Relaxed structures from a DFT study of cyclo[CH(Si)CHCHCHCH] adsorbed on Co/Si-terminated CoSi2(110)

They can include metastable forms and reference structures, such as a clean host or a free molecule. Learned potentials proposed many of the starting structures, and made any amorphous part.

A slab (C5Co30H5Si61), relaxed in rev-vdW-DF2 with the first 54 atoms held:
101
Lattice="11.3475 0 0 -3.7825 10.6985 0 0 0 25" pbc="T T F"
Co 0 0 6
Si 6.935 0.446 6
Si 9.456 1.337 6
Co 5.043 1.783 6
Si 0.63 2.229 6
Si 3.152 3.12 6
Co -1.261 3.566 6
Si 5.674 4.012 6
Si 8.195 4.904 6
Co 3.783 5.349 6
Si -0.63 5.795 6
Si 1.891 6.687 6
Co -2.522 7.132 6
Si 4.413 7.578 6
Si 6.935 8.47 6
Co 2.522 8.915 6
Si -1.891 9.361 6
Si 0.63 10.253 6
Si 1.261 0.446 7.891
Co 8.195 0.892 7.891
Si 3.783 1.337 7.891
Si 6.304 2.229 7.891
Co 1.891 2.675 7.891
Si 8.826 3.12 7.891
Si 0 4.012 7.891
Co 6.935 4.458 7.891
Si 2.522 4.904 7.891
Si 5.043 5.795 7.891
Co 0.63 6.241 7.891
Si 7.565 6.687 7.891
Si -1.261 7.578 7.891
Co 5.674 8.024 7.891
Si 1.261 8.47 7.891
Si 3.782 9.361 7.891
Co -0.63 9.807 7.891
Si 6.304 10.253 7.891
Co 0 0 9.783
Si 6.935 0.446 9.783
Si 9.456 1.337 9.783
Co 5.043 1.783 9.783
Si 0.63 2.229 9.783
Si 3.152 3.12 9.783
Co -1.261 3.566 9.783
Si 5.674 4.012 9.783
Si 8.195 4.904 9.783
Co 3.783 5.349 9.783
Si -0.63 5.795 9.783
Si 1.891 6.687 9.783
Co -2.522 7.132 9.783
Si 4.413 7.578 9.783
Si 6.935 8.47 9.783
Co 2.522 8.915 9.783
Si -1.891 9.361 9.783
Si 0.63 10.253 9.783
Co 1.901 2.636 11.607
Si 0.049 4.03 11.615
Si 2.491 4.892 11.646
Co 0.623 6.276 11.609
Co -0.63 9.806 11.641
Si 1.252 0.415 11.665
Co 8.242 0.937 11.72
Si 3.807 1.315 11.664
Si 6.294 2.226 11.69
Si 8.896 3.165 11.734
Si 4.967 5.754 11.75
Si 7.577 6.697 11.694
Si -1.284 7.599 11.662
Co 5.632 7.974 11.689
Si 1.27 8.5 11.666
Si 3.78 9.379 11.689
Si 6.313 10.226 11.694
Co 6.933 4.461 11.785
Si 6.877 0.438 13.484
Si 9.621 1.458 13.496
Si 5.488 3.981 13.497
Si 8.405 4.929 13.492
Si 4.296 7.497 13.512
Si 6.949 8.464 13.51
Co 5.023 1.754 13.569
Si 0.781 2.139 13.602
Si 3.082 2.956 13.565
Co -0.931 3.693 13.626
Si -0.567 5.97 13.58
Si 1.756 6.767 13.582
Co -2.506 7.171 13.57
Co 2.509 8.929 13.559
Si -1.842 9.382 13.552
Si 0.589 10.227 13.557
Co -3.76 10.674 13.563
Co 3.476 5.232 13.678
Si 1.263 4.463 14.666
H 3.699 3.858 16.532
C 1.552 4.634 16.598
C 3.034 4.713 16.634
C 3.396 6.025 16.83
C 1.107 6.012 16.899
H 4.417 6.403 16.86
H 0.064 6.317 16.966
C 2.207 6.823 16.996
H 1.051 3.79 17.091
H 2.193 7.902 17.144

A slab (C5Co30H5Si61), relaxed in rev-vdW-DF2 with the first 54 atoms held:
101
Lattice="11.3475 0 0 -3.7825 10.6985 0 0 0 25" pbc="T T F"
Co 0 0 6
Si 6.935 0.446 6
Si 9.456 1.337 6
Co 5.043 1.783 6
Si 0.63 2.229 6
Si 3.152 3.12 6
Co -1.261 3.566 6
Si 5.674 4.012 6
Si 8.195 4.904 6
Co 3.783 5.349 6
Si -0.63 5.795 6
Si 1.891 6.687 6
Co -2.522 7.132 6
Si 4.413 7.578 6
Si 6.935 8.47 6
Co 2.522 8.915 6
Si -1.891 9.361 6
Si 0.63 10.253 6
Si 1.261 0.446 7.891
Co 8.195 0.892 7.891
Si 3.783 1.337 7.891
Si 6.304 2.229 7.891
Co 1.891 2.675 7.891
Si 8.826 3.12 7.891
Si 0 4.012 7.891
Co 6.935 4.458 7.891
Si 2.522 4.904 7.891
Si 5.043 5.795 7.891
Co 0.63 6.241 7.891
Si 7.565 6.687 7.891
Si -1.261 7.578 7.891
Co 5.674 8.024 7.891
Si 1.261 8.47 7.891
Si 3.782 9.361 7.891
Co -0.63 9.807 7.891
Si 6.304 10.253 7.891
Co 0 0 9.783
Si 6.935 0.446 9.783
Si 9.456 1.337 9.783
Co 5.043 1.783 9.783
Si 0.63 2.229 9.783
Si 3.152 3.12 9.783
Co -1.261 3.566 9.783
Si 5.674 4.012 9.783
Si 8.195 4.904 9.783
Co 3.783 5.349 9.783
Si -0.63 5.795 9.783
Si 1.891 6.687 9.783
Co -2.522 7.132 9.783
Si 4.413 7.578 9.783
Si 6.935 8.47 9.783
Co 2.522 8.915 9.783
Si -1.891 9.361 9.783
Si 0.63 10.253 9.783
Si 3.693 1.369 11.531
Si 1.271 0.521 11.56
Co 1.857 2.754 11.592
Co 6.908 4.354 11.645
Co 0.626 6.28 11.606
Si 7.533 6.58 11.616
Co 5.757 8.005 11.623
Si 6.259 2.119 11.723
Si 8.814 3.072 11.677
Si -0.045 4.052 11.662
Si 2.523 4.963 11.672
Si 5.045 5.77 11.709
Si -1.267 7.589 11.75
Si 3.847 9.278 11.668
Si 6.387 10.215 11.724
Co 8.209 0.817 11.772
Si 1.234 8.497 11.751
Co -0.693 9.899 12.322
Si 6.786 0.242 13.477
Si 9.664 1.3 13.51
Co 4.717 1.488 13.47
Si 0.63 2.332 13.533
Si 5.537 3.835 13.546
Co 8.776 6.572 13.462
Co 2.735 8.578 13.532
Co -3.367 10.657 13.518
Si 3.052 3.201 13.553
Co 9.997 3.618 13.575
Co 3.756 5.433 13.587
Si -0.471 5.732 13.563
Si 1.739 6.551 13.645
Si 7.062 8.314 13.567
Si 4.79 7.533 13.689
Si 7.835 4.499 13.802
Si -1.921 8.745 13.949
Si 0.895 9.821 14.036
Si 2.532 0.852 14.352
C -1.127 8.618 15.742
C 0.031 9.645 15.774
H -0.813 7.579 15.911
C 3.044 0.248 16.128
H 3.669 1.032 16.579
H 0.77 9.387 16.555
C -2.125 9.164 16.721
C -1.905 10.473 16.937
H -2.964 8.582 17.103
H 1.255 0.439 17.536

A slab (C5Co30H5Si61), relaxed in rev-vdW-DF2 with the first 54 atoms held:
101
Lattice="11.3475 0 0 -3.7825 10.6985 0 0 0 25" pbc="T T F"
Co 0 0 6
Si 6.935 0.446 6
Si 9.456 1.337 6
Co 5.043 1.783 6
Si 0.63 2.229 6
Si 3.152 3.12 6
Co -1.261 3.566 6
Si 5.674 4.012 6
Si 8.195 4.904 6
Co 3.783 5.349 6
Si -0.63 5.795 6
Si 1.891 6.687 6
Co -2.522 7.132 6
Si 4.413 7.578 6
Si 6.935 8.47 6
Co 2.522 8.915 6
Si -1.891 9.361 6
Si 0.63 10.253 6
Si 1.261 0.446 7.891
Co 8.195 0.892 7.891
Si 3.783 1.337 7.891
Si 6.304 2.229 7.891
Co 1.891 2.675 7.891
Si 8.826 3.12 7.891
Si 0 4.012 7.891
Co 6.935 4.458 7.891
Si 2.522 4.904 7.891
Si 5.043 5.795 7.891
Co 0.63 6.241 7.891
Si 7.565 6.687 7.891
Si -1.261 7.578 7.891
Co 5.674 8.024 7.891
Si 1.261 8.47 7.891
Si 3.782 9.361 7.891
Co -0.63 9.807 7.891
Si 6.304 10.253 7.891
Co 0 0 9.783
Si 6.935 0.446 9.783
Si 9.456 1.337 9.783
Co 5.043 1.783 9.783
Si 0.63 2.229 9.783
Si 3.152 3.12 9.783
Co -1.261 3.566 9.783
Si 5.674 4.012 9.783
Si 8.195 4.904 9.783
Co 3.783 5.349 9.783
Si -0.63 5.795 9.783
Si 1.891 6.687 9.783
Co -2.522 7.132 9.783
Si 4.413 7.578 9.783
Si 6.935 8.47 9.783
Co 2.522 8.915 9.783
Si -1.891 9.361 9.783
Si 0.63 10.253 9.783
Co 8.196 0.891 11.641
Co 6.944 4.419 11.607
Si 5.093 5.814 11.615
Si 7.536 6.676 11.648
Co 5.666 8.059 11.608
Si 1.26 0.463 11.688
Si 3.792 1.309 11.695
Si 6.295 2.198 11.665
Co 1.938 2.721 11.721
Si 8.85 3.098 11.664
Si -0.009 4.01 11.689
Si 2.592 4.948 11.734
Si 1.274 8.481 11.694
Si 3.759 9.382 11.662
Co -0.671 9.757 11.685
Si 6.314 10.283 11.666
Co 0.63 6.245 11.784
Si -1.338 7.537 11.751
Si 0.572 2.221 13.483
Si 3.318 3.242 13.496
Si -0.814 5.763 13.497
Si 2.101 6.713 13.492
Si -2.002 9.284 13.514
Si 0.639 10.246 13.513
Co 11.336 0.013 13.558
Si 6.984 0.467 13.552
Si 9.416 1.312 13.556
Co 5.066 1.758 13.564
Co 10.066 3.537 13.568
Si 5.825 3.922 13.603
Si 8.125 4.739 13.563
Co 4.113 5.478 13.626
Si 4.476 7.755 13.581
Si 6.801 8.55 13.58
Co 2.537 8.955 13.571
Co 8.522 7.016 13.682
Si 6.305 6.25 14.665
H 8.749 5.632 16.512
C 6.611 6.432 16.595
C 8.094 6.495 16.611
C 8.473 7.805 16.793
H -1.85 8.172 16.811
C 6.184 7.817 16.892
H 5.146 8.133 16.97
C 7.294 8.617 16.969
H 6.107 5.597 17.1
H 7.293 9.697 17.11

A slab (C5Co30H5Si61), relaxed in rev-vdW-DF2 with the first 54 atoms held:
101
Lattice="11.3475 0 0 -3.7825 10.6985 0 0 0 25" pbc="T T F"
Co 0 0 6
Si 6.935 0.446 6
Si 9.456 1.337 6
Co 5.043 1.783 6
Si 0.63 2.229 6
Si 3.152 3.12 6
Co -1.261 3.566 6
Si 5.674 4.012 6
Si 8.195 4.904 6
Co 3.783 5.349 6
Si -0.63 5.795 6
Si 1.891 6.687 6
Co -2.522 7.132 6
Si 4.413 7.578 6
Si 6.935 8.47 6
Co 2.522 8.915 6
Si -1.891 9.361 6
Si 0.63 10.253 6
Si 1.261 0.446 7.891
Co 8.195 0.892 7.891
Si 3.783 1.337 7.891
Si 6.304 2.229 7.891
Co 1.891 2.675 7.891
Si 8.826 3.12 7.891
Si 0 4.012 7.891
Co 6.935 4.458 7.891
Si 2.522 4.904 7.891
Si 5.043 5.795 7.891
Co 0.63 6.241 7.891
Si 7.565 6.687 7.891
Si -1.261 7.578 7.891
Co 5.674 8.024 7.891
Si 1.261 8.47 7.891
Si 3.782 9.361 7.891
Co -0.63 9.807 7.891
Si 6.304 10.253 7.891
Co 0 0 9.783
Si 6.935 0.446 9.783
Si 9.456 1.337 9.783
Co 5.043 1.783 9.783
Si 0.63 2.229 9.783
Si 3.152 3.12 9.783
Co -1.261 3.566 9.783
Si 5.674 4.012 9.783
Si 8.195 4.904 9.783
Co 3.783 5.349 9.783
Si -0.63 5.795 9.783
Si 1.891 6.687 9.783
Co -2.522 7.132 9.783
Si 4.413 7.578 9.783
Si 6.935 8.47 9.783
Co 2.522 8.915 9.783
Si -1.891 9.361 9.783
Si 0.63 10.253 9.783
Co 1.906 2.636 11.607
Si 2.473 4.881 11.614
Co 0.617 6.274 11.61
Co -0.631 9.809 11.641
Si 1.248 0.415 11.666
Co 8.233 0.942 11.675
Si 3.809 1.317 11.666
Si 6.289 2.216 11.698
Si 0.027 4.025 11.651
Si 4.972 5.753 11.734
Si 7.573 6.691 11.687
Si -1.284 7.602 11.663
Co 5.626 7.979 11.717
Si 1.27 8.501 11.665
Si 3.772 9.393 11.695
Si 6.303 10.24 11.689
Si 8.906 3.155 11.753
Co 6.935 4.453 11.791
Si 6.943 0.467 13.524
Si 9.541 1.408 13.534
Si 0.76 2.141 13.547
Si 5.452 3.984 13.488
Si 8.388 4.944 13.484
Si 4.253 7.464 13.501
Si 6.989 8.475 13.484
Co 5.025 1.742 13.577
Si 3.073 2.939 13.613
Co 3.45 5.225 13.626
Si -0.555 5.956 13.595
Si 1.754 6.789 13.577
Co -2.499 7.164 13.566
Co 2.503 8.952 13.563
Si -1.852 9.388 13.556
Si 0.577 10.23 13.553
Co -3.778 10.684 13.559
Co -0.957 3.679 13.689
Si 1.259 4.458 14.663
H -0.239 2.405 16.468
C -0.291 3.486 16.574
C 0.889 4.387 16.591
C -1.424 4.248 16.748
H 8.902 3.87 16.751
C 0.325 5.719 16.898
C -1.041 5.623 16.951
H 0.918 6.627 16.996
H 1.804 4.061 17.104
H -1.734 6.452 17.091

A slab (C5Co30H5Si61), relaxed in rev-vdW-DF2 with the first 54 atoms held:
101
Lattice="11.3475 0 0 -3.7825 10.6985 0 0 0 25" pbc="T T F"
Co 0 0 6
Si 6.935 0.446 6
Si 9.456 1.337 6
Co 5.043 1.783 6
Si 0.63 2.229 6
Si 3.152 3.12 6
Co -1.261 3.566 6
Si 5.674 4.012 6
Si 8.195 4.904 6
Co 3.783 5.349 6
Si -0.63 5.795 6
Si 1.891 6.687 6
Co -2.522 7.132 6
Si 4.413 7.578 6
Si 6.935 8.47 6
Co 2.522 8.915 6
Si -1.891 9.361 6
Si 0.63 10.253 6
Si 1.261 0.446 7.891
Co 8.195 0.892 7.891
Si 3.783 1.337 7.891
Si 6.304 2.229 7.891
Co 1.891 2.675 7.891
Si 8.826 3.12 7.891
Si 0 4.012 7.891
Co 6.935 4.458 7.891
Si 2.522 4.904 7.891
Si 5.043 5.795 7.891
Co 0.63 6.241 7.891
Si 7.565 6.687 7.891
Si -1.261 7.578 7.891
Co 5.674 8.024 7.891
Si 1.261 8.47 7.891
Si 3.782 9.361 7.891
Co -0.63 9.807 7.891
Si 6.304 10.253 7.891
Co 0 0 9.783
Si 6.935 0.446 9.783
Si 9.456 1.337 9.783
Co 5.043 1.783 9.783
Si 0.63 2.229 9.783
Si 3.152 3.12 9.783
Co -1.261 3.566 9.783
Si 5.674 4.012 9.783
Si 8.195 4.904 9.783
Co 3.783 5.349 9.783
Si -0.63 5.795 9.783
Si 1.891 6.687 9.783
Co -2.522 7.132 9.783
Si 4.413 7.578 9.783
Si 6.935 8.47 9.783
Co 2.522 8.915 9.783
Si -1.891 9.361 9.783
Si 0.63 10.253 9.783
Si 1.289 0.46 11.648
Si 3.734 1.315 11.614
Co 1.878 2.708 11.608
Co 0.63 6.243 11.641
Co -0.616 9.769 11.608
Si 6.232 2.188 11.734
Si 8.834 3.126 11.688
Si -0.023 4.036 11.663
Co 6.888 4.413 11.716
Si 2.53 4.935 11.664
Si 5.035 5.825 11.693
Si 7.565 6.673 11.69
Si -1.273 7.548 11.666
Co 5.713 8.075 11.685
Si 1.287 8.449 11.664
Si 3.768 9.351 11.696
Co 8.197 0.888 11.79
Si 6.383 10.29 11.751
Si 6.715 0.419 13.488
Si 9.651 1.379 13.484
Si 5.516 3.897 13.501
Si 8.248 4.909 13.486
Si 4.404 7.593 13.514
Si 7.035 8.551 13.528
Co 4.712 1.659 13.625
Si 0.707 2.394 13.594
Si 3.016 3.22 13.573
Co -1.238 3.599 13.566
Co 3.764 5.381 13.561
Si -0.589 5.821 13.556
Si 1.841 6.665 13.553
Co -2.515 7.117 13.56
Co 2.501 8.877 13.575
Si -1.76 9.274 13.553
Si 0.551 10.074 13.61
Co 0.306 0.118 13.683
Si 2.518 0.89 14.663
H -2.804 9.582 16.498
C 2.165 0.834 16.592
C -2.823 10.665 16.601
H 10.167 0.414 16.801
C -0.148 0.761 16.785
C 1.643 2.184 16.894
C 0.275 2.127 16.968
H 2.263 3.075 16.977
H 3.076 0.487 17.096
H -0.392 2.976 17.11
